Relaxed point defects in NiNb3Si3 (Immm)

Each is one defect in a periodic cell, named by the atoms that it adds and removes. Nearby atoms may have rearranged, and its site needn't be the most stable one. Unless it was free, the lattice is the bulk crystal's, which may come from another functional.

One interstitial He atom (HeNb12Ni4Si12), relaxed in PBEsol with the lattice free:
29
Lattice="0 -5.0385 -3.5794 -11.5576 -12.5967 -5.3685 23.1151 25.1942 3.5771" pbc="T T T"
Si -3.739 -8.848 -7.158
He -11.463 -12.546 -5.368
Ni -3.774 -7.507 -5.369
Nb -2.232 -4.988 -5.392
Si 0.094 -3.73 -5.448
Si 7.808 3.756 -5.37
Nb -6.063 -7.506 -3.576
Si -3.739 -6.167 -3.579
Nb -1.434 -2.484 -3.579
Nb 1.622 -2.484 -3.579
Si 3.938 1.237 -3.58
Nb 6.251 2.572 -3.578
Ni 7.784 5.09 -3.58
Nb 9.326 7.609 -3.557
Si 11.652 8.867 -3.502
Si 0.094 -1.207 -1.868
Nb 2.42 0.051 -1.813
Ni 3.962 2.57 -1.79
Nb 5.494 5.088 -1.792
Si 7.808 6.423 -1.79
Nb 10.124 10.144 -1.791
Nb 13.18 10.144 -1.791
Si 15.485 13.826 -1.791
Nb 17.809 15.166 -1.793
Si 3.938 3.904 0.001
Nb 13.978 12.647 0.023
Ni 15.52 15.167 -0.001
Si 11.652 11.39 0.078
Si 15.485 16.508 1.788
